Relaxed structures from a DFT study of these cases:
- (cyclopentadienyl)tris(dimethylamido)hafnium adsorbed on a full inhibitor layer of ethanethiol (bound by EtSH + OH* → C2H5S* + H2O; 3.3 per nm²) on amorphous HfO2 with 6.7 OH per nm²
- the reaction O-H* + HfCp(NMe2)3 → O-Hf(C5H5)(NMe2)2* + HNMe2 (HfCp(NMe2)3 = (cyclopentadienyl)tris(dimethylamido)hafnium) at a full inhibitor layer of ethanethiol (bound by EtSH + OH* → C2H5S* + H2O; 3.3 per nm²) on amorphous HfO2 with 6.7 OH per nm²
- the reaction [C2H5S]* + HfCp(NMe2)3 → NMe2* + [C2H5S]Hf(C5H5)(NMe2)2 (HfCp(NMe2)3 = (cyclopentadienyl)tris(dimethylamido)hafnium) at a full inhibitor layer of ethanethiol (bound by EtSH + OH* → C2H5S* + H2O; 3.3 per nm²) on amorphous HfO2 with 6.7 OH per nm²
- (cyclopentadienyl)tris(dimethylamido)hafnium adsorbed on a full inhibitor layer of ethanethiol (bound by EtSH + OH* → C2H5S* + H2O; 3.3 per nm²), less one molecule per cell, on amorphous HfO2 with 6.7 OH per nm²
- the reaction [C2H5S]* + HfCp(NMe2)3 → NMe2* + [C2H5S]Hf(C5H5)(NMe2)2 (HfCp(NMe2)3 = (cyclopentadienyl)tris(dimethylamido)hafnium) at a full inhibitor layer of ethanethiol (bound by EtSH + OH* → C2H5S* + H2O; 3.3 per nm²), less one molecule per cell, on amorphous HfO2 with 6.7 OH per nm²
- the reaction O-H* + HfCp(NMe2)3 → O-Hf(C5H5)(NMe2)2* + HNMe2 (HfCp(NMe2)3 = (cyclopentadienyl)tris(dimethylamido)hafnium) at a full inhibitor layer of ethanethiol (bound by EtSH + OH* → C2H5S* + H2O; 3.3 per nm²), less one molecule per cell, on amorphous HfO2 with 6.7 OH per nm²

They can include metastable forms and reference structures, such as a clean host or a free molecule. Learned potentials proposed many of the starting structures, and made any amorphous part.

A slab (C19H53Hf29N3O59S4), relaxed in r2SCAN+rVV10 with the first 49 atoms held:
167
Lattice="11.0452 0 0 -0.3012 10.8186 0 0 0 32.5" pbc="T T F"
H 3.936 6.808 6
O 4.147 7.473 6.655
H 0.503 1.544 7.021
H 2.618 3.776 7.005
O 1.034 0.885 7.479
O 1.971 3.436 7.627
H 6.892 8.544 7.691
O 1.544 9.102 7.869
O 9.528 8.735 8.066
Hf 3.057 7.979 8.209
H 4.377 10.627 8.22
O 2.018 6.307 8.3
O 4.565 9.685 8.312
O 6.901 8.257 8.61
Hf -0.088 9.996 8.559
O 10.165 4.413 8.75
Hf 2.333 1.742 8.914
O 4.261 1.958 8.916
Hf 1.026 4.792 8.981
H 6.879 6.044 8.958
O 9.872 0.572 9.287
O 6.962 5.309 9.578
O 7.571 2.533 9.751
Hf 8.725 8.243 9.782
O 1.72 0.124 9.932
Hf 5.617 9.168 10.042
O 1.548 3.061 10.13
Hf 8.717 4.309 10.109
O 3.958 7.954 10.117
Hf 5.618 2.347 10.356
O 9.403 6.454 10.389
O 10.53 9.066 10.431
O 5.564 0.263 10.567
Hf 8.797 1.012 10.78
O 7.66 9.826 10.836
O 0.983 5.385 10.872
O 5.046 4.194 10.951
O 6.887 7.56 10.973
O 9.74 2.813 11.216
Hf 6.206 5.764 11.69
O 1.466 8.172 11.661
Hf 0.733 10.249 11.7
Hf -0.152 6.857 11.828
Hf 0.517 3.438 11.92
O 7.726 4.499 11.956
O 4.279 2.079 12.061
O 6.846 1.814 12.203
Hf 3.387 7.977 12.179
O 5.192 9.052 12.168
O 9.968 0.189 12.262
O 1.005 1.5 12.359
O 4.177 6.151 12.359
O 10.284 5.032 12.607
O 2.801 10.185 12.591
Hf 5.134 0.316 12.68
Hf 7.38 8.716 12.737
Hf 4.021 3.961 12.8
O 9.398 8.115 12.799
O 2.038 4.135 13.186
O 6.819 6.874 13.394
O 6.661 10.449 13.544
Hf 7.379 3.185 13.594
O 5.773 4.39 13.608
O 0.425 9.893 13.712
O 0.4 6.846 13.913
Hf 10.778 1.073 13.995
O 8.839 1.796 14.287
O -0.027 3.143 14.265
O 3.033 8.064 14.27
O 3.789 2.779 14.537
O 4.42 0.166 14.637
Hf 10.279 5.127 14.59
Hf 10.132 8.609 14.747
Hf 2.227 10.092 14.74
O 8.273 4.758 14.777
O 7.899 8.701 14.915
O 6.467 1.928 15.046
O 1.573 1.162 15.057
Hf 1.931 3.33 15.147
H 4.877 7.466 15.116
Hf 7.881 0.253 15.159
Hf 7.505 6.647 15.263
O 3.279 5.217 15.44
Hf 1.879 6.83 15.427
O 9.575 10.535 15.353
O 9.518 6.828 15.605
O 5.462 7.062 15.783
O 0.909 8.601 15.841
O 0.812 5.029 15.862
Hf 4.638 1.718 15.993
O 5.343 3.617 16.817
H 6.307 3.616 16.811
O 2.866 2.688 16.935
H 8.239 3.326 16.932
Hf 4.518 5.555 16.934
O 3.034 7.103 17.189
S 3.122 10.431 17.213
H 9.528 4.475 17.322
S 6.754 0.511 17.426
H 1.222 0.514 17.505
H 3.154 8.025 17.483
C 8.741 3.849 17.749
H 5.972 8.982 17.692
H 2.924 3.202 17.764
S 6.984 6.091 17.758
C 1.959 0.105 18.197
H 0.755 8.97 18.344
H 8.403 9.234 18.347
H 9.217 3.103 18.387
C 6.3 9.767 18.376
C 7.799 4.678 18.599
H 10.012 6.558 18.61
H 2.294 0.916 18.843
H -0.053 5.101 18.885
H 6.984 4.073 19.003
H 0.679 6.699 19.016
C 1.096 9.772 19.001
H 0.54 2.619 19.117
C 7.597 9.399 19.068
H 5.496 9.937 19.092
S 3.859 4.715 19.207
C 10.815 6.121 19.229
H 8.34 5.117 19.438
H 9.55 1.357 19.536
H 2.645 6.762 19.55
H 7.461 8.471 19.628
H 0.242 10.114 19.592
H 1.843 9.367 19.689
H 7.912 10.183 19.757
C 0.6 2.761 20.208
C 3.153 6.068 20.217
H 1.194 3.663 20.386
H 4.968 7.236 20.363
H 9.643 8.091 20.524
C 9.588 1.634 20.601
H 1.169 1.914 20.622
N 10.487 6.148 20.64
N 10.321 2.858 20.805
H 2.401 5.62 20.871
H 8.56 1.723 20.954
C 4.227 6.777 21.023
H 0.287 8.041 21.045
H 10.06 0.786 21.126
C 10.371 7.512 21.112
H 7.129 3.59 21.322
H 3.781 7.563 21.641
H 4.75 6.081 21.681
H 7.445 6.221 21.705
Hf 10.159 4.568 21.9
C 7.663 4.049 22.14
H 10.055 7.545 22.159
C 7.82 5.437 22.347
H 1.332 6.573 22.897
N 0.833 4.538 23.018
C 8.312 3.369 23.203
H 8.379 2.299 23.325
H 0.612 2.484 23.403
H 2.666 5.522 23.387
C 8.58 5.616 23.528
C 1.581 5.683 23.481
H 2.257 3.098 23.622
C 1.193 3.344 23.752
H 8.871 6.56 23.965
C 8.875 4.335 24.061
H 1.384 5.908 24.543
H 1.016 3.449 24.836
H 9.449 4.139 24.954

A slab (C19H53Hf29N3O59S4), relaxed in r2SCAN+rVV10 with the first 49 atoms held:
167
Lattice="11.0452 0 0 -0.3012 10.8186 0 0 0 32.5" pbc="T T F"
H 3.936 6.808 6
O 4.147 7.473 6.655
H 0.503 1.544 7.021
H 2.618 3.776 7.005
O 1.034 0.885 7.479
O 1.971 3.436 7.627
H 6.892 8.544 7.691
O 1.544 9.102 7.87
O 9.528 8.735 8.066
Hf 3.057 7.979 8.209
H 4.377 10.627 8.22
O 2.018 6.307 8.3
O 4.565 9.685 8.312
O 6.901 8.257 8.61
Hf -0.088 9.996 8.559
O 10.165 4.413 8.75
Hf 2.333 1.742 8.914
O 4.261 1.958 8.916
Hf 1.026 4.792 8.981
H 6.879 6.044 8.958
O 9.872 0.572 9.287
O 6.962 5.309 9.578
O 7.571 2.533 9.751
Hf 8.725 8.243 9.782
O 1.72 0.124 9.932
Hf 5.617 9.168 10.042
O 1.548 3.061 10.13
Hf 8.717 4.309 10.109
O 3.958 7.954 10.117
Hf 5.618 2.347 10.356
O 9.403 6.454 10.389
O 10.53 9.066 10.431
O 5.564 0.263 10.567
Hf 8.797 1.012 10.78
O 7.66 9.826 10.836
O 0.983 5.385 10.872
O 5.046 4.194 10.951
O 6.887 7.56 10.973
O 9.74 2.813 11.216
Hf 6.206 5.764 11.69
O 1.466 8.172 11.661
Hf 0.733 10.249 11.7
Hf -0.152 6.857 11.828
Hf 0.517 3.438 11.92
O 7.726 4.499 11.956
O 4.279 2.079 12.061
O 6.846 1.814 12.203
Hf 3.387 7.977 12.179
O 5.192 9.052 12.168
O 9.967 0.19 12.261
O 1.006 1.5 12.358
O 4.177 6.151 12.359
O 10.281 5.03 12.609
O 2.803 10.186 12.592
Hf 5.133 0.316 12.683
Hf 7.376 8.715 12.74
Hf 4.022 3.961 12.799
O 9.397 8.117 12.795
O 2.04 4.134 13.188
O 6.827 6.869 13.397
O 6.657 10.448 13.548
Hf 7.374 3.186 13.598
O 5.772 4.395 13.607
O 0.424 9.895 13.709
O 0.396 6.844 13.905
Hf 10.778 1.071 13.992
O 8.838 1.798 14.283
O -0.026 3.14 14.265
O 3.04 8.062 14.261
O 3.796 2.785 14.545
O 4.418 0.17 14.645
Hf 10.277 5.123 14.591
Hf 10.129 8.607 14.738
Hf 2.226 10.091 14.74
O 8.273 4.747 14.801
O 7.898 8.697 14.915
O 6.455 1.939 15.045
O 1.577 1.159 15.053
Hf 1.931 3.322 15.149
H 4.88 7.452 15.109
Hf 7.884 0.263 15.157
Hf 7.503 6.644 15.271
O 9.574 10.534 15.349
O 3.284 5.212 15.449
Hf 1.885 6.829 15.406
O 9.519 6.827 15.604
O 5.461 7.046 15.778
O 0.91 8.595 15.818
O 0.816 5.028 15.851
Hf 4.631 1.718 16.004
O 2.851 2.663 16.939
O 5.327 3.618 16.887
H 6.291 3.619 16.895
Hf 4.495 5.566 16.951
H 8.57 3.581 17.12
O 3.04 7.136 17.15
S 3.112 10.394 17.219
S 6.791 0.575 17.417
H 3.161 8.063 17.435
H 1.209 0.473 17.485
H 2.939 3.222 17.741
H 9.7 4.837 17.668
S 6.954 6.144 17.788
H 6.057 9.063 17.861
C 8.937 4.125 17.994
H 8.568 9.326 18.021
H 0.71 8.84 18.121
C 1.6 10.811 18.178
H 0.942 5.888 18.34
C 6.509 9.872 18.436
H 9.416 3.403 18.662
C 7.818 4.829 18.737
H 2.213 0.728 18.918
C 7.92 9.531 18.877
C 0.976 9.604 18.852
H 7.046 4.13 19.064
S 3.629 4.796 19.186
H 5.863 10.077 19.288
C 1.009 5.802 19.425
H 0.065 9.911 19.371
H 8.361 10.356 19.44
H 7.912 8.64 19.508
H 4.443 1.036 19.553
H 8.206 5.329 19.626
H 1.642 9.171 19.6
H 0.63 4.82 19.712
H 2.791 7 19.674
C 2.436 5.995 19.902
H 0.36 6.563 19.871
H 1.836 2.602 19.993
H 3.873 9.444 20.14
H 10.607 1.214 20.305
C 4.406 1.227 20.639
H 4.063 2.25 20.785
C 1.292 2.466 20.915
H 5.446 1.166 21.001
H 2.5 5.859 20.984
C 0.094 1.738 21.085
H 10.306 8.454 21.199
C 3.801 9.75 21.195
N 3.562 0.273 21.326
H 9.775 10.118 21.459
H 4.813 9.681 21.625
H 3.174 9.015 21.706
C 10.234 9.26 21.947
C 1.669 2.992 22.172
H 2.554 3.58 22.372
Hf 1.89 0.512 22.473
C 10.767 1.817 22.45
H 1.204 7.596 22.457
N 0.483 9.592 22.498
H 9.543 8.906 22.729
H 9.903 1.354 22.902
C 0.694 2.595 23.123
C 1.029 8.421 23.167
H 4.785 0.596 23.747
H 1.974 8.654 23.66
H 0.335 8.043 23.933
H 0.7 2.834 24.176
N 2.78 0.378 24.303
C 4.174 0.539 24.649
H 0.9 0.129 25.214
H 4.349 1.453 25.239
H 4.234 10.514 25.257
C 1.95 0.276 25.485
H 2.014 1.176 26.117
H 1.946 10.239 26.11

A slab (C19H53Hf29N3O59S4), relaxed in r2SCAN+rVV10 with the first 49 atoms held:
167
Lattice="11.0452 0 0 -0.3012 10.8186 0 0 0 32.5" pbc="T T F"
H 3.936 6.808 6
O 4.147 7.473 6.655
H 0.503 1.544 7.021
H 2.618 3.776 7.005
O 1.034 0.885 7.479
O 1.971 3.436 7.627
H 6.892 8.544 7.691
O 1.544 9.102 7.869
O 9.528 8.735 8.066
Hf 3.057 7.979 8.209
H 4.377 10.627 8.22
O 2.018 6.307 8.3
O 4.565 9.685 8.312
O 6.901 8.257 8.61
Hf -0.088 9.996 8.559
O 10.165 4.413 8.75
Hf 2.333 1.742 8.914
O 4.261 1.958 8.916
Hf 1.026 4.792 8.981
H 6.879 6.044 8.958
O 9.872 0.572 9.287
O 6.962 5.309 9.578
O 7.571 2.533 9.751
Hf 8.725 8.243 9.782
O 1.72 0.124 9.932
Hf 5.617 9.168 10.042
O 1.548 3.061 10.13
Hf 8.717 4.309 10.109
O 3.958 7.954 10.117
Hf 5.618 2.347 10.356
O 9.403 6.454 10.389
O 10.53 9.066 10.431
O 5.564 0.263 10.567
Hf 8.797 1.012 10.78
O 7.66 9.826 10.836
O 0.983 5.385 10.872
O 5.046 4.194 10.951
O 6.887 7.56 10.973
O 9.74 2.813 11.216
Hf 6.206 5.764 11.69
O 1.466 8.172 11.661
Hf 0.733 10.249 11.7
Hf -0.152 6.857 11.828
Hf 0.517 3.438 11.92
O 7.726 4.499 11.956
O 4.279 2.079 12.061
O 6.846 1.814 12.203
Hf 3.387 7.977 12.179
O 5.192 9.052 12.168
O 9.969 0.188 12.263
O 1.007 1.501 12.361
O 4.175 6.15 12.359
O 10.284 5.031 12.606
O 2.803 10.184 12.592
Hf 5.133 0.316 12.68
Hf 7.378 8.716 12.737
Hf 4.021 3.962 12.799
O 9.4 8.116 12.797
O 2.038 4.135 13.19
O 6.811 6.877 13.395
O 6.66 10.449 13.541
Hf 7.377 3.185 13.596
O 5.77 4.393 13.609
O 0.427 9.893 13.712
O 0.402 6.844 13.911
Hf 10.78 1.073 13.996
O 8.839 1.798 14.284
O -0.025 3.143 14.269
O 3.034 8.06 14.27
O 3.79 2.781 14.543
O 4.42 0.165 14.642
Hf 10.279 5.126 14.587
Hf 10.133 8.61 14.743
Hf 2.228 10.089 14.742
O 8.272 4.76 14.77
O 7.9 8.703 14.91
O 6.461 1.928 15.044
O 1.578 1.161 15.06
H 4.884 7.483 15.135
Hf 7.884 0.254 15.154
Hf 1.931 3.33 15.151
Hf 7.504 6.648 15.261
O 9.576 10.536 15.349
Hf 1.881 6.828 15.426
O 3.282 5.211 15.453
O 9.516 6.829 15.595
O 5.468 7.071 15.798
O 0.909 8.597 15.841
O 0.812 5.03 15.863
Hf 4.634 1.716 15.996
O 5.337 3.613 16.834
O 2.857 2.677 16.946
H 8.291 3.33 16.866
H 6.301 3.603 16.854
Hf 4.525 5.559 16.94
O 3.029 7.095 17.191
S 3.117 10.399 17.218
H 9.598 4.44 17.316
S 6.775 0.527 17.415
H 3.144 8.017 17.49
H 1.416 0.795 17.673
C 8.785 3.823 17.706
H 2.936 3.203 17.766
S 7.012 6.078 17.758
H 5.562 9.209 18.006
H 9.961 6.631 18.083
H 0.957 9.893 18.054
H 7.317 9.248 18.203
C 1.597 10.77 18.168
H 9.229 3.046 18.332
C 6.395 9.798 18.393
H 0.536 7.173 18.519
C 7.843 4.648 18.562
H 0.059 5.496 18.831
C 10.748 6.529 18.845
H 7.04 4.033 18.976
S 3.873 4.736 19.223
H 8.396 5.083 19.395
H 9.063 8.471 19.375
H 0.46 3 19.542
H 4.487 7.651 19.533
C 2.199 0.253 19.622
H 2.246 6.48 19.589
H 2.815 1.151 19.719
H 10.7 8.957 19.844
C 6.223 10.105 19.867
H 5.292 10.649 20.039
C 9.857 8.305 20.121
H 2.425 10.242 20.098
H 1.267 0.424 20.168
H 9.415 1.955 20.187
C 3.097 6.109 20.157
N 10.265 6.917 20.158
H 7.05 10.713 20.239
H 6.187 9.178 20.444
H 1.111 4.322 20.519
C 4.08 7.225 20.453
C 0.5 3.418 20.561
H 3.589 8.031 21.008
N 10.213 3.697 21.079
H 2.715 5.678 21.084
H 4.918 6.86 21.05
H 7.313 7.171 21.11
H 9.484 8.645 21.089
C 9.444 2.478 21.156
H 1.037 2.693 21.191
H 6.957 4.543 21.412
H 8.415 2.674 21.456
Hf 10.004 5.624 21.732
H 9.883 1.769 21.879
C 7.67 6.578 21.94
C 7.504 5.184 22.087
H 1.085 7.859 22.186
N 0.684 5.898 22.804
C 8.434 7.045 23.037
H 2.432 7.064 23.02
C 1.337 7.172 22.999
H 8.74 8.066 23.217
C 8.161 4.789 23.28
H 8.226 3.781 23.664
H 0.578 3.982 23.657
H 2.177 4.737 23.744
C 1.096 4.935 23.803
C 8.733 5.937 23.869
H 1.049 7.649 23.952
H 0.888 5.279 24.83
H 9.31 5.967 24.781

A slab (C8H30Hf28O59S4), relaxed in r2SCAN+rVV10 with the first 49 atoms held:
129
Lattice="11.0452 0 0 -0.3012 10.8186 0 0 0 30" pbc="T T F"
H 3.936 6.808 6
O 4.147 7.473 6.655
H 0.503 1.544 7.021
H 2.618 3.776 7.005
O 1.034 0.885 7.479
O 1.971 3.436 7.627
H 6.892 8.544 7.691
O 1.544 9.102 7.87
O 9.528 8.735 8.066
Hf 3.057 7.979 8.209
H 4.377 10.627 8.22
O 2.018 6.307 8.3
O 4.565 9.685 8.312
O 6.901 8.257 8.61
Hf -0.088 9.996 8.559
O 10.165 4.413 8.75
Hf 2.333 1.742 8.914
O 4.261 1.958 8.916
Hf 1.026 4.792 8.981
H 6.879 6.044 8.958
O 9.872 0.572 9.287
O 6.962 5.309 9.578
O 7.571 2.533 9.751
Hf 8.725 8.243 9.782
O 1.72 0.124 9.932
Hf 5.617 9.168 10.042
O 1.548 3.061 10.13
Hf 8.717 4.309 10.109
O 3.958 7.954 10.117
Hf 5.618 2.347 10.356
O 9.403 6.454 10.389
O 10.53 9.066 10.431
O 5.564 0.263 10.567
Hf 8.797 1.012 10.78
O 7.66 9.826 10.836
O 0.983 5.385 10.872
O 5.046 4.194 10.951
O 6.887 7.56 10.973
O 9.74 2.813 11.216
Hf 6.206 5.764 11.69
O 1.466 8.172 11.661
Hf 0.733 10.249 11.7
Hf -0.152 6.857 11.828
Hf 0.517 3.438 11.92
O 7.726 4.499 11.956
O 4.279 2.079 12.061
O 6.846 1.814 12.203
Hf 3.387 7.977 12.179
O 5.192 9.052 12.168
O 9.969 0.189 12.26
O 1.006 1.5 12.359
O 4.179 6.152 12.361
O 10.283 5.031 12.611
O 2.803 10.186 12.591
Hf 5.132 0.316 12.681
Hf 7.379 8.715 12.739
Hf 4.023 3.961 12.799
O 9.398 8.118 12.797
O 2.04 4.133 13.186
O 6.83 6.869 13.396
O 6.658 10.449 13.546
Hf 7.378 3.187 13.595
O 5.774 4.395 13.607
O 0.424 9.892 13.711
O 0.396 6.846 13.909
Hf 10.777 1.072 13.993
O 8.839 1.8 14.282
O -0.024 3.141 14.267
O 3.035 8.063 14.263
O 3.798 2.784 14.539
O 4.42 0.171 14.643
Hf 10.277 5.123 14.594
Hf 10.129 8.609 14.744
Hf 2.225 10.093 14.74
O 8.272 4.747 14.804
O 7.897 8.696 14.915
O 6.464 1.943 15.049
O 1.576 1.158 15.055
Hf 1.935 3.323 15.147
H 4.876 7.442 15.095
Hf 7.879 0.263 15.156
Hf 7.501 6.647 15.271
O 9.57 10.535 15.346
O 3.282 5.212 15.443
Hf 1.878 6.831 15.41
O 9.517 6.827 15.605
O 5.457 7.044 15.769
O 0.908 8.597 15.835
O 0.816 5.028 15.859
Hf 4.637 1.718 16.001
H 6.313 3.629 16.797
O 2.867 2.66 16.929
O 5.35 3.621 16.865
Hf 4.497 5.558 16.942
H 8.572 3.592 17.091
O 3.033 7.119 17.16
S 3.114 10.398 17.211
S 6.768 0.512 17.422
H 3.152 8.045 17.446
H 1.378 0.748 17.617
H 2.963 3.212 17.74
H 9.693 4.829 17.689
H 5.656 9.091 17.736
S 6.953 6.15 17.795
C 8.922 4.113 17.985
H 7.339 9.258 18.243
H 1.007 9.89 18.179
C 1.611 10.798 18.176
C 6.351 9.719 18.295
H 9.383 3.37 18.641
C 7.789 4.802 18.722
H 7.008 4.096 19.008
H 1.636 6.058 18.955
S 3.638 4.731 19.161
C 2.25 0.445 19.579
H 2.875 1.34 19.557
H 8.157 5.273 19.634
C 5.902 9.896 19.73
C 2.288 5.8 19.788
H 3.369 7.676 19.794
H 4.916 10.361 19.768
H 1.333 0.687 20.122
H 2.478 10.489 20.137
H 5.844 8.921 20.22
H 6.599 10.524 20.287
H 1.722 5.179 20.484
C 2.802 7.048 20.483
H 1.967 7.637 20.872
H 3.457 6.791 21.316

A slab (C8H30Hf28O59S4), relaxed in r2SCAN+rVV10 with the first 49 atoms held:
129
Lattice="11.0452 0 0 -0.3012 10.8186 0 0 0 30" pbc="T T F"
H 3.936 6.808 6
O 4.147 7.473 6.655
H 0.503 1.544 7.021
H 2.618 3.776 7.005
O 1.034 0.885 7.479
O 1.971 3.436 7.627
H 6.892 8.544 7.691
O 1.544 9.102 7.87
O 9.528 8.735 8.066
Hf 3.057 7.979 8.209
H 4.377 10.627 8.22
O 2.018 6.307 8.3
O 4.565 9.685 8.312
O 6.901 8.257 8.61
Hf -0.088 9.996 8.559
O 10.165 4.413 8.75
Hf 2.333 1.742 8.914
O 4.261 1.958 8.916
Hf 1.026 4.792 8.981
H 6.879 6.044 8.958
O 9.872 0.572 9.287
O 6.962 5.309 9.578
O 7.571 2.533 9.751
Hf 8.725 8.243 9.782
O 1.72 0.124 9.932
Hf 5.617 9.168 10.042
O 1.548 3.061 10.13
Hf 8.717 4.309 10.109
O 3.958 7.954 10.117
Hf 5.618 2.347 10.356
O 9.403 6.454 10.389
O 10.53 9.066 10.431
O 5.564 0.263 10.567
Hf 8.797 1.012 10.78
O 7.66 9.826 10.836
O 0.983 5.385 10.872
O 5.046 4.194 10.951
O 6.887 7.56 10.973
O 9.74 2.813 11.216
Hf 6.206 5.764 11.69
O 1.466 8.172 11.661
Hf 0.733 10.249 11.7
Hf -0.152 6.857 11.828
Hf 0.517 3.438 11.92
O 7.726 4.499 11.956
O 4.279 2.079 12.061
O 6.846 1.814 12.203
Hf 3.387 7.977 12.179
O 5.192 9.052 12.168
O 9.969 0.188 12.261
O 1.006 1.5 12.359
O 4.179 6.153 12.36
O 10.282 5.032 12.61
O 2.803 10.185 12.593
Hf 5.132 0.316 12.683
Hf 7.379 8.715 12.738
Hf 4.022 3.962 12.799
O 9.399 8.118 12.797
O 2.038 4.135 13.184
O 6.829 6.869 13.396
O 6.659 10.447 13.544
Hf 7.377 3.185 13.595
O 5.773 4.394 13.607
O 0.426 9.893 13.712
O 0.397 6.846 13.91
Hf 10.779 1.072 13.993
O 8.839 1.797 14.284
O -0.027 3.141 14.263
O 3.036 8.063 14.267
O 3.791 2.78 14.535
O 4.419 0.165 14.644
Hf 10.277 5.124 14.593
Hf 10.131 8.608 14.742
Hf 2.226 10.09 14.744
O 8.273 4.748 14.801
O 7.899 8.699 14.915
O 6.459 1.93 15.037
O 1.574 1.159 15.056
Hf 1.931 3.325 15.144
H 4.877 7.454 15.096
Hf 7.882 0.258 15.155
Hf 7.503 6.648 15.269
O 9.575 10.535 15.35
O 3.282 5.217 15.433
Hf 1.88 6.828 15.415
O 9.518 6.828 15.605
O 5.458 7.057 15.771
O 0.91 8.6 15.834
O 0.814 5.027 15.857
Hf 4.633 1.718 15.997
O 5.35 3.624 16.832
H 6.315 3.618 16.813
O 2.865 2.679 16.929
Hf 4.51 5.557 16.93
H 8.469 3.557 17.07
O 3.024 7.101 17.178
S 3.117 10.421 17.227
S 6.766 0.567 17.412
H 1.179 0.417 17.501
H 3.138 8.019 17.486
H 9.668 4.704 17.685
H 2.934 3.209 17.751
S 6.956 6.154 17.785
H 6.001 9.064 17.865
C 8.848 4.041 17.973
C 1.924 0.038 18.201
H 8.489 9.305 18.163
H 0.809 8.862 18.319
C 6.421 9.88 18.455
H 9.252 3.256 18.618
C 7.764 4.795 18.72
H 2.214 0.859 18.857
H 6.958 4.134 19.04
C 7.803 9.541 18.98
C 1.101 9.671 18.99
S 3.765 4.717 19.179
H 5.724 10.097 19.264
H 2.051 6.4 19.381
H 8.222 10.377 19.542
H 8.174 5.268 19.613
H 7.751 8.666 19.632
H 0.224 9.968 19.572
H 1.856 9.295 19.683
H 4.178 7.662 19.758
C 2.811 6.007 20.056
C 3.706 7.117 20.579
H 2.308 5.501 20.881
H 4.501 6.712 21.207
H 3.128 7.83 21.172

A slab (C19H53Hf29N3O59S4), relaxed in r2SCAN+rVV10 with the first 49 atoms held:
167
Lattice="11.0452 0 0 -0.3012 10.8186 0 0 0 32.5" pbc="T T F"
H 3.936 6.808 6
O 4.147 7.473 6.655
H 0.503 1.544 7.021
H 2.618 3.776 7.005
O 1.034 0.885 7.479
O 1.971 3.436 7.627
H 6.892 8.544 7.691
O 1.544 9.102 7.869
O 9.528 8.735 8.066
Hf 3.057 7.979 8.209
H 4.377 10.627 8.22
O 2.018 6.307 8.3
O 4.565 9.685 8.312
O 6.901 8.257 8.61
Hf -0.088 9.996 8.559
O 10.165 4.413 8.75
Hf 2.333 1.742 8.914
O 4.261 1.958 8.916
Hf 1.026 4.792 8.981
H 6.879 6.044 8.958
O 9.872 0.572 9.287
O 6.962 5.309 9.578
O 7.571 2.533 9.751
Hf 8.725 8.243 9.782
O 1.72 0.124 9.932
Hf 5.617 9.168 10.042
O 1.548 3.061 10.13
Hf 8.717 4.309 10.109
O 3.958 7.954 10.117
Hf 5.618 2.347 10.356
O 9.403 6.454 10.389
O 10.53 9.066 10.431
O 5.564 0.263 10.567
Hf 8.797 1.012 10.78
O 7.66 9.826 10.836
O 0.983 5.385 10.872
O 5.046 4.194 10.951
O 6.887 7.56 10.973
O 9.74 2.813 11.216
Hf 6.206 5.764 11.69
O 1.466 8.172 11.661
Hf 0.733 10.249 11.7
Hf -0.152 6.857 11.828
Hf 0.517 3.438 11.92
O 7.726 4.499 11.956
O 4.279 2.079 12.061
O 6.846 1.814 12.203
Hf 3.387 7.977 12.179
O 5.192 9.052 12.168
O 9.979 0.193 12.256
O 1.019 1.5 12.353
O 4.18 6.139 12.357
O 10.27 5.033 12.583
O 2.804 10.182 12.592
Hf 5.141 0.305 12.675
Hf 7.366 8.702 12.743
Hf 4.041 3.959 12.817
O 9.382 8.113 12.797
O 2.062 4.143 13.175
O 6.775 6.871 13.417
O 6.673 10.449 13.522
Hf 7.4 3.183 13.584
O 5.785 4.362 13.624
O 0.431 9.896 13.705
O 0.375 6.854 13.897
Hf 10.8 1.072 13.985
O -0.026 3.153 14.2
O 8.856 1.784 14.288
O 3.034 8.061 14.26
O 4.436 0.109 14.642
Hf 10.243 5.147 14.564
O 3.792 2.785 14.669
Hf 10.142 8.591 14.738
O 8.26 4.744 14.797
Hf 2.214 10.066 14.754
O 7.875 8.71 14.931
O 6.461 1.872 14.985
Hf 7.928 0.219 15.14
O 1.589 1.174 15.059
Hf 1.898 3.365 15.119
Hf 7.468 6.641 15.294
H 4.851 7.417 15.344
O 9.604 10.518 15.34
Hf 1.903 6.78 15.396
O 3.262 5.216 15.459
O 9.489 6.83 15.594
O 0.748 5.034 15.825
O 0.916 8.6 15.811
Hf 4.747 1.641 15.963
O 5.453 6.976 15.97
H 10.566 2.374 16.611
O 5.24 3.506 16.976
Hf 4.462 5.483 17.152
O 2.88 6.984 17.205
S 3.307 10.344 17.186
H 8.212 3.734 17.304
S 6.976 0.694 17.435
H 0.29 0.973 17.359
H 6.096 3.444 17.417
C 10.895 1.947 17.564
S 2.509 3.054 17.606
H 9.379 4.988 17.715
S 7.184 5.891 17.738
H 2.905 7.804 17.71
H 8.794 9.452 17.844
C 8.415 4.555 17.999
H 6.275 9.213 18.005
H 0.53 9.471 18.01
H 9.99 1.798 18.158
C 0.795 2.886 18.29
H 0.389 3.897 18.3
C 6.807 10.026 18.5
H 2.141 0.772 18.591
C 2.264 10.594 18.673
C 8.257 9.674 18.77
C 1.183 9.549 18.878
O 4.335 5.596 19.079
H 4.254 8.532 19.137
H 1.597 8.556 19.073
H 0.922 2.567 19.328
H 1.616 5.42 19.343
H 8.777 10.495 19.267
C 8.437 4.081 19.439
H 8.316 8.79 19.409
H 6.272 10.252 19.422
H 2.961 10.597 19.514
H 9.237 3.354 19.59
H 5.203 3.279 19.671
H 7.495 3.601 19.712
H 2.889 3.666 19.797
H 0.582 9.82 19.752
H 0.429 6.601 19.895
H 4.297 1.806 20.066
H 8.604 4.918 20.12
H 6.536 7.504 20.088
C 1.049 5.746 20.219
C 4.463 8.327 20.176
C 4.581 2.802 20.426
H 0.345 4.942 20.497
N 3.402 3.641 20.678
C 5.688 7.81 20.683
Hf 3.966 5.974 21.014
H 2.588 8.913 21.216
N 1.927 6.105 21.311
C 3.603 8.55 21.266
H 5.141 2.7 21.354
H 2.313 1.987 21.461
H 6.715 4.645 21.577
C 2.567 3.025 21.714
H 1.659 3.608 21.85
H 0.623 7.611 22.029
C 5.575 7.737 22.083
C 1.176 6.72 22.376
C 4.281 8.167 22.446
H 3.127 3.029 22.65
C 6.321 4.656 22.598
N 4.925 4.995 22.607
H 0.426 6.028 22.794
H 6.332 7.377 22.762
H 6.516 3.661 23.035
H 6.94 5.371 23.174
H 1.827 7.03 23.194
H 3.889 8.21 23.451
C 4.44 5.162 23.952
H 3.376 5.419 23.958
H 4.549 4.239 24.545
H 4.979 5.957 24.504
